Relaxed structures: amorphous As48Ge20Te32

A learned potential made each cell by melting and quenching, and DFT then relaxed it at 0 K.

A cell of the glass, with its volume free (As48Ge20Te32), relaxed in r2SCAN+rVV10:
100
Lattice="14.3532 0 0 0 14.3532 0 0 0 14.3532" pbc="T T T"
Ge 9.137 8.67 0.033
As 5.72 5.395 0.327
Te 1.577 6.802 0.265
Te 11.669 5.666 0.563
As 6.462 3.089 0.81
As 7.989 10.595 1.117
Te 2.544 2.008 1.452
Ge 2.836 9.974 1.507
Ge 3.693 6.124 1.679
As 9.808 7.033 1.736
Te 3.946 12.308 1.877
Te 9.727 12.382 2.036
Te 12.843 10.92 2.101
Te 7.551 5.779 2.346
Te 4.8 8.428 2.403
Te 11.608 1.654 2.556
Ge 4.888 2.381 2.555
Te 0.76 9.501 3.046
As 5.989 0.243 3.073
As 0.033 4.756 3.067
Ge 1.433 0.996 3.616
Ge 13.816 2.451 3.707
As 12.178 5.478 3.833
Te 7.962 1.709 3.92
Ge 3.227 5.554 4.114
As 12.841 12.641 4.121
As 0.979 12.956 4.209
Te 9.95 9.454 4.336
As 6.75 11.465 4.324
As 7.371 9.079 4.415
As 4.256 11.646 4.467
Te 5.275 4.026 4.627
As 12.965 7.691 4.572
As 2.991 8.019 4.637
As 10.977 1.569 5.13
Ge 4.672 14.035 5.119
As 1.165 4.733 5.278
As 9.955 3.817 5.623
As 2.798 1.234 5.701
As 0.676 7.102 5.856
As 13.191 2.318 6.051
As 12.222 4.607 6.212
Te 13.247 11.059 6.187
Ge 8.106 0.782 6.39
As 0.96 14.061 6.466
Ge 7.29 12.022 6.639
Te 9.676 13.085 6.604
As 11.614 7.527 6.706
Ge 6.758 8.465 6.706
As 10.893 9.941 6.773
Te 4.16 8.832 6.856
Te 7.393 6.018 7.168
As 6.019 14.075 7.178
Ge 4.734 5.478 7.536
As 2.146 12.303 7.832
Te 9.16 2.681 7.879
As 13.786 7.916 7.861
As 7.707 10.184 8.212
Te 4.947 2.964 8.65
As 11.815 4.72 9.149
As 1.623 5.012 9.233
As 13.733 2.094 9.309
Te 3.264 14.158 9.337
Ge 13.799 6.095 9.521
Te 10.337 6.901 9.606
Te 1.991 9.055 9.745
As 12.923 10.672 9.673
As 0.508 12.255 9.714
As 5.918 10.395 9.922
Te 5.03 6.735 10.021
Ge 5.268 12.757 10.4
Te 7.587 14.018 10.418
As 13.561 14.285 10.53
As 1.36 3.002 10.629
Ge 5.413 4.23 10.819
As 11.242 12.159 10.756
As 10.032 9.909 10.876
As 12.094 2.961 10.971
As 2.593 6.439 11.07
Ge 14.207 9.239 11.24
Te 7.888 3.99 11.61
Ge 7.712 10.352 11.698
As 13.699 6.925 11.835
Ge 1.588 12.155 12.02
As 11.249 6.713 12.212
Ge 7.545 1.483 12.302
As 0.817 0.147 12.394
Te 14.049 3.674 12.613
Te 3.526 4.264 12.645
Te 4.129 12.017 12.666
Te 7.119 8.091 12.843
As 11.096 9.072 12.974
As 11.969 12.055 13.147
As 0.539 10.341 13.345
Te 9.84 1.267 13.488
As 7.555 12.055 13.491
Te 5.325 1.245 13.61
As 2.657 9.012 13.574
Ge 9.794 13.039 13.847
Te 13.212 14.267 14.083

A cell of the glass, with its volume free (As48Ge20Te32), relaxed in r2SCAN+rVV10:
100
Lattice="14.4053 0 0 0 14.4053 0 0 0 14.4053" pbc="T T T"
As 8.124 1.161 0.022
Te 3.229 6.848 0.06
As 12.796 11.23 0.091
As 11.341 13.244 0.162
Ge 9.33 9.65 0.388
As 0.209 4.198 0.577
Te 6.881 8.722 0.603
As 10.641 3.27 0.999
Te 4.114 3.455 1.08
As 6.643 4.065 1.539
Te 9.418 12.084 1.524
As 13.475 13.128 1.494
Te 0.753 9.723 1.673
As 4.195 10.393 1.678
Te 10.964 8.114 1.767
As 13.519 5.782 2.097
Ge 7 6.523 2.099
As 2.268 11.83 2.24
As 10.416 1.228 2.469
As 6.037 11.775 2.603
Te 4.832 14.106 2.629
Ge 3.062 7.703 2.654
Ge 11.76 4.243 2.967
As 8.122 1.932 3.303
Ge 9.145 7.094 3.327
Te 12.606 11.738 3.626
Te 1.068 5.779 3.877
Te 12.438 1.964 4.035
Te 5.224 6.594 3.978
Ge 14.015 8.093 4.129
As 8.072 4.074 4.508
As 10.234 5.293 4.598
Ge 2.718 11.466 4.624
Te 4.367 2.914 4.79
Te 5.268 10.869 4.936
Ge 5.347 0.538 5.074
Te 8.39 8.577 5.423
As 10.285 10.417 5.357
As 7.799 0.687 5.456
As 1.444 9.537 5.479
As 2.076 13.606 5.691
Ge 13.927 11.048 5.929
Te 12.332 7.385 6.157
Te 11.401 13.761 6.435
As 8.431 2.811 6.583
Te 0.568 2.157 6.702
As 9.216 12.242 6.736
As 4.249 13.649 6.929
Ge 3.08 2.771 7.019
As 12.034 9.808 7.073
As 0.557 5.869 7.262
As 0.442 12.837 7.397
Te 11.484 3.562 7.663
Te 3.107 5.28 7.703
As 4.985 8.559 7.696
Ge 2.498 9.242 7.714
Te 6.744 4.108 8.169
As 6.28 10.617 8.249
Ge 13.992 3.887 8.423
Ge 11.211 1.012 8.506
As 4.292 1.188 8.489
As 8.79 0.83 8.85
As 8.393 9.464 8.8
As 8.614 5.904 8.907
Te 0.734 7.788 9.042
Te 2.005 11.479 9.013
As 9.75 11.529 9.07
As 2.284 0.456 9.712
Te 11.786 7.142 9.813
As 8.036 13.148 9.896
Te 4.751 7.448 10.051
Ge 10.443 4.638 10.16
Te 12.943 0.545 10.398
Te 5.309 11.294 10.574
Ge 13.975 2.94 10.712
Te 8.384 2.403 10.846
Ge 1.889 2.341 11.236
As 7.742 6.296 11.199
Ge 8.119 8.753 11.166
Te 3.809 4.11 11.273
As 5.431 0.639 11.842
As 5.763 9.102 11.834
As 3.255 13.822 11.815
As 0.393 8.993 12.074
Te 14.046 11.494 12.219
As 12.559 4.145 12.287
Ge 11.286 7.613 12.299
As 8.735 13.102 12.259
As 10.051 9.765 12.393
As 9.8 0.933 12.589
As 0.099 5.607 12.921
Te 9.613 5.726 13.034
Ge 5.022 2.718 13.115
Te 1.674 0.838 13.38
As 6.641 13.74 13.532
As 7.319 3.384 13.654
As 13.364 7.712 13.688
Te 3.654 11.255 13.651
Ge 2.09 9.123 13.87
As 12.799 2.601 14.272

A cell of the glass, with its volume free (As48Ge20Te32), relaxed in r2SCAN+rVV10:
100
Lattice="14.3823 0 0 0 14.3823 0 0 0 14.3823" pbc="T T T"
As 9.704 2.976 0.011
Ge 9.387 0.516 0.089
As 7.342 3.771 0.184
Te 8.785 10.596 0.275
Te 11.879 14.056 0.301
As 5.969 1.743 0.561
As 3.869 3.1 0.663
Ge 13.219 5.568 1.072
Te 10.964 7.087 1.064
Ge 11.162 9.843 1.152
Ge 2.34 13.068 1.636
Te 4.874 5.314 1.653
Te 0.715 7.252 1.746
Te 5.024 9.219 1.698
As 0.886 0.727 1.805
Te 1.043 10.801 1.828
As 8.052 13.946 2.049
Te 12.77 3.497 2.629
Ge 2.812 2.074 2.679
Ge 11.954 13.246 2.778
As 6.816 1.626 2.894
Ge 2.753 6.14 2.959
As 4.592 12.513 3.011
As 10.171 3.76 3.124
As 12.233 10.719 3.259
Ge 10.418 6.188 3.514
As 8.22 7.32 3.597
As 4.672 0.565 3.652
As 3.983 8.181 3.883
Te 9.85 14.328 3.911
Te 13.929 0.171 4.018
Ge 2.171 9.945 4.041
Te 2.073 3.991 4.342
As 6.628 11.73 4.712
Te 6.998 5.334 4.815
As 3.094 12.057 4.947
Te 10.194 10.764 5.115
As 12.138 6.66 5.19
As 0.129 9.192 5.243
As 10.497 3.195 5.518
Ge 9.027 8.38 5.665
As 12.625 4.353 5.955
As 4.835 10.575 5.955
As 4.436 0.503 6.088
As 5.614 2.684 6.447
As 6.527 13.525 6.409
Ge 8.965 4.86 6.52
Te 14.305 11.441 6.532
As 2.908 6.841 6.68
As 10.355 6.83 7.028
As 0.55 7.569 7.07
Te 11.592 0.393 7.213
Ge 11.884 10.937 7.27
As 13.942 1.638 7.363
Te 7.299 9.006 7.464
As 7.663 1.856 7.588
As 2.426 4.6 7.751
As 5.706 11.776 7.96
Te 1.322 0.125 8.496
As 4.474 3.463 8.502
As 11.9 8.847 8.535
Te 11.941 4.603 8.563
As 8.175 3.98 8.672
As 6.086 5.397 8.667
Te 4.058 7.854 8.856
As 11.721 12.755 8.903
As 8.363 7.286 9.047
As 9.239 12.618 9.003
As 1.078 8.881 9.224
Te 3.466 12.085 9.314
As 13.897 3.048 9.397
As 6.885 0.415 9.474
Ge 2.558 5.914 9.826
Ge 9.857 8.958 9.944
As 13.412 10.075 10.04
As 0.286 6.699 10.109
As 9.162 0.278 10.421
As 8.513 10.916 10.644
Ge 0.542 0.103 11.05
Te 12.663 1.413 11.07
As 4.795 10.66 11.141
Ge 5.963 5.599 11.173
Te 5.672 1.681 11.391
Te 9.754 3.551 11.797
Te 0.978 11.971 11.829
Te 10.715 7.476 11.905
Te 3.537 4.882 11.976
Ge 12.973 8.693 12.04
Ge 7.189 3.69 12.095
Te 2.776 9.371 12.233
As 0.475 7.15 12.529
As 9.839 11.811 12.547
Te 6.556 7.706 12.587
As 8.257 13.74 12.564
Te 2.21 1.25 12.704
Te 13.591 4.854 12.985
Te 5.128 12.363 13.1
Ge 2.66 13.172 13.534
Te 12.941 10.607 13.815
Ge 4.165 7.535 13.919

A cell of the glass, with its volume free (As48Ge20Te32), relaxed in r2SCAN+rVV10:
100
Lattice="14.2594 0 0 0 14.2594 0 0 0 14.2594" pbc="T T T"
Te 10.946 5.454 0.059
Te 2.572 0.756 0.429
As 12.297 9.421 0.432
As 8.532 14.035 0.41
Te 0.694 7.053 0.542
Te 8.284 2.361 0.556
Te 12.4 1.286 0.767
Ge 10.761 11.217 0.943
As 4.065 2.809 1.02
As 6.885 10.171 1.014
Ge 10.716 3.171 1.314
Ge 0.323 10.259 1.35
Ge 10.692 13.73 1.584
As 4.966 13.529 1.867
Ge 5.967 6.837 2.072
Te 3.772 8.303 2.116
Te 13.942 12.632 2.348
As 7.947 8.351 2.393
Te 7.358 12.402 2.524
Te 2.297 3.497 2.796
Te 5.745 1.375 3.28
Te 13.763 5.451 3.285
As 11.868 7.269 3.41
Te 10.264 10.468 3.407
As 3.511 12.238 3.493
As 9.826 5.781 3.556
As 11.059 3.609 3.706
As 6.195 5.012 3.72
Te 0.764 9.241 3.856
As 9.898 14.116 3.972
As 9.061 2.217 4.071
Ge 12.381 11.805 4.25
Ge 3.883 4.66 4.548
As 6.672 8.776 4.492
As 2.281 14.132 4.536
As 5.381 11.625 5.02
As 12.026 14.063 5.23
As 2.818 6.781 5.286
Ge 4.265 0.944 5.44
Ge 0.697 5.549 5.638
As 6.667 6.553 5.586
Ge 12.113 8.108 5.74
As 13.494 10.191 5.735
As 8.983 5.803 5.905
Te 8.253 9.929 6.24
As 3.718 10.135 6.229
Ge 9.31 2.243 6.519
As 3.937 3.149 6.556
As 1.54 12.952 6.589
Te 1.144 3.181 6.728
Ge 9.831 7.921 6.795
As 5.425 13.403 6.76
Te 12.086 2.771 6.95
As 8.828 14.181 7.193
Te 7.007 3.379 7.299
As 13.543 6.737 7.259
As 3.811 6.594 7.538
As 11.245 13.767 7.605
As 11.638 5.199 7.671
As 5.133 8.706 7.669
As 3.53 12.09 7.758
Te 11.213 11.119 8.001
Te 1.693 0.482 8.495
Te 1.06 9.58 8.521
As 6.031 1.532 8.92
Ge 7.357 12.383 9.103
As 2.193 7.338 9.283
As 10.278 7.831 9.264
As 8.168 0.467 9.553
Ge 14.006 13.171 9.642
As 4.009 8.899 9.91
Ge 11.554 4.794 10.12
As 9.637 11.476 10.056
As 8.522 9.26 10.236
Te 9.114 5.712 10.292
Ge 1.372 11.37 10.474
Te 5.641 6.996 10.672
As 3.231 2.665 10.962
As 5.727 2.998 10.961
Te 13.38 6.394 11.051
Te 11.487 2.446 11.217
As 14.109 2.473 11.284
Te 6.086 11.591 11.397
Ge 3.558 12.253 11.532
Te 11.474 12.218 11.909
Te 0.232 14.257 12.05
Ge 3.56 0.466 12.225
As 12.547 9.778 12.212
Te 6.155 0.965 12.553
As 1.584 8.255 12.567
Te 9.293 8.525 12.659
As 0.583 10.553 12.688
Te 2.735 4.305 12.994
As 5.978 8.157 13.002
Ge 13.393 5.438 13.454
As 0.327 3.276 13.612
As 8.736 10.878 13.735
Ge 3.678 8.835 13.791
Te 6.175 5.731 14.001
Te 3.492 11.431 14.075

A cell of the glass, with its volume free (As48Ge20Te32), relaxed in r2SCAN+rVV10:
100
Lattice="14.294 0 0 0 14.294 0 0 0 14.294" pbc="T T T"
Ge 4.329 4.997 0.503
Te 5.43 2.679 0.723
Te 0.854 9.585 0.846
As 1.971 1.235 0.863
As 1.898 5.265 0.965
Ge 12.508 1.064 1.432
Ge 12.621 10.101 1.403
As 5.803 6.742 1.459
As 5.131 10.446 1.879
Te 0.318 13.919 2.046
As 11.728 7.896 2.056
Te 9.341 8.914 2.114
Te 7.328 11.773 2.136
As 10.499 13.944 2.105
Ge 1.195 3.209 2.206
Te 9.72 4.583 2.195
As 12.992 3.364 2.261
As 3.233 11.987 2.453
Ge 7.24 5.185 2.822
Ge 2.171 6.625 2.986
As 8.672 1.164 3.057
As 1.187 8.969 3.361
As 13.128 11.48 3.363
As 4.531 7.022 3.543
Te 4.355 14.133 3.469
Te 5.588 3.3 3.709
Ge 6.976 13.722 3.834
Ge 4.694 9.441 4.084
As 10.999 12.516 4.077
As 12.269 2.667 4.487
As 2.612 10.649 4.53
As 1.954 3.327 4.587
As 0.875 5.533 4.716
As 13.289 9.36 4.665
Te 7.951 6.602 4.905
Te 11.708 5.18 5.201
Te 9.127 1.493 5.593
As 0.116 1.955 5.56
As 6.315 9.987 5.841
Ge 5.526 6.451 5.943
As 12.152 13.858 5.882
As 0.146 12.761 6
As 2.26 6.781 6.346
As 7.09 13.816 6.339
As 5.032 12.082 6.491
Te 10.548 8.603 6.607
Te 5.354 3.821 6.672
As 14.283 10.387 6.686
Te 8.662 11.737 6.812
Te 3.007 0.606 7.065
As 2.913 4.644 7.53
As 13.955 3.303 7.599
Ge 11.089 12.444 7.563
As 11.459 4.918 7.744
As 11.512 2.451 7.886
Te 5.527 8.535 7.896
As 12.142 10.244 7.949
Te 0.282 6.925 8.096
As 1.377 13.142 8.173
Te 8.862 5.44 8.455
Ge 9.186 8.189 8.881
Te 8.071 1.586 9.146
Te 5.217 12.232 9.155
Ge 7.383 10.176 9.295
Te 3.34 2.041 9.374
As 3.948 5.855 9.442
As 0.727 2.519 9.694
As 2.715 9.919 9.739
Ge 2.145 7.511 9.787
As 0.068 0.178 9.872
Te 11.285 13.402 9.903
As 10.448 2.064 10.256
Ge 7.088 13.771 10.405
Te 11.241 8.422 10.507
Ge 9.881 4.475 10.694
Te 12.502 4.849 11.098
Te 0.498 10.329 11.11
Te 8.958 12.087 11.32
As 2.802 4.735 11.367
Te 6.502 8.802 11.644
As 1.8 14.269 11.664
As 1.277 6.714 11.938
Ge 3.926 9.473 11.85
Te 5.614 0.37 12.336
Ge 6.817 2.761 12.527
As 4.661 5.838 12.527
As 8.668 5.516 12.57
Ge 10.123 7.539 12.707
As 1.173 12.164 12.89
As 0.784 1.822 13.045
Te 3.778 11.733 13.147
As 12.655 1.281 13.232
As 7.368 10.813 13.184
As 3.128 7.651 13.295
Te 9.049 1.597 13.434
As 12.469 3.789 13.522
Te 11.544 11.213 13.619
Ge 9.426 9.624 13.902
Ge 9.99 3.953 13.961
Te 12.326 6.963 13.968

A cell of the glass, with its volume free (As48Ge20Te32), relaxed in r2SCAN+rVV10:
100
Lattice="14.3543 0 0 0 14.3543 0 0 0 14.3543" pbc="T T T"
Te 7.716 6.678 0.089
As 2.389 10.71 0.187
As 3.879 8.801 0.521
As 13.648 13.95 0.518
As 3.486 0.554 0.65
As 10.981 4.263 0.656
Ge 11.526 10.734 0.662
Te 8.902 11.09 0.827
Te 6.945 2.504 1.156
Te 0.733 6.537 1.285
As 10.888 1.859 1.38
Ge 8.63 4.552 1.357
Te 7.754 13.665 1.607
Te 5.771 10.099 1.737
Ge 12.599 7.243 1.908
As 3.846 12.843 1.935
As 0.285 2.278 2.049
Ge 6.967 7.85 2.288
As 13.016 10.957 2.6
As 11.641 5.179 2.819
Te 5.211 6.087 3.003
Te 1.188 4.508 3.156
As 12.473 2.177 3.256
As 2.501 9.091 3.438
Ge 5.717 13.552 3.417
Te 11.195 12.574 3.659
Te 1.886 12.966 3.705
Ge 7.265 2.571 3.819
As 12.591 8.867 3.792
As 13.214 14.222 3.774
Te 9.12 4.732 3.939
Te 8.828 8.769 3.884
As 5.069 1.388 4.391
Te 8.995 0.61 4.513
Ge 3.946 7.532 4.745
Ge 3.36 11.004 4.727
As 0.478 8.444 4.835
As 5.75 11.606 5.006
Ge 1.839 0.143 6.037
Te 2.63 5.773 6.044
As 14.174 10.538 6.007
Ge 7.876 8.104 6.208
As 2.386 2.602 6.295
Te 13.613 0.093 6.369
Te 10.218 2.236 6.44
Te 6.117 4.83 6.411
As 13.716 6.125 6.58
As 5.957 0.967 6.654
Te 5.357 8.581 6.721
As 8.505 11.862 6.851
As 11.655 7.48 6.95
Te 2.261 10.7 7.131
Ge 5.293 12.94 7.071
As 8.426 5.875 7.208
As 13.048 3.937 7.621
As 9.037 9.623 7.761
As 12.624 9.642 7.781
Te 10.686 12.898 7.919
As 2.918 13.17 7.896
As 4.003 1.788 7.984
As 0.913 7.178 8.193
As 9.254 0.713 8.337
As 0.833 2.937 8.354
Ge 5.186 3.835 8.612
As 7.042 12.449 8.788
As 7.128 9.924 9.311
Ge 1.626 5.08 9.364
As 11.517 7.142 9.421
Te 7.447 6.724 9.501
As 7.302 3.266 9.696
As 13.631 8.391 9.732
Ge 12.393 4.845 9.831
Te 3.102 9.051 9.914
Te 13.047 0.237 10.149
As 3.945 5.172 10.22
Ge 10.63 1.15 10.37
Ge 11.593 12.241 10.743
As 4.467 0.875 11.188
As 6.944 1.336 11.213
Te 10.518 3.666 11.232
Ge 9.484 7.307 11.217
As 4.896 10.451 11.303
Te 8.735 9.939 11.434
Te 0.018 5.399 11.451
Te 1.552 13.068 11.514
Ge 4.457 3.33 11.842
Te 9.636 13.673 11.947
As 2.761 7.481 12.01
As 6.882 3.675 12.091
As 1.189 2.469 12.69
As 4.974 8.406 12.7
Ge 3.563 11.956 12.717
Te 0.917 9.04 13.149
Te 13.132 11.891 13.279
As 5.009 13.949 13.309
Ge 1.391 0.215 13.67
As 12.303 1.335 13.753
Te 3.087 3.802 13.977
Te 11.517 8.268 14.132
As 13.803 3.212 14.27
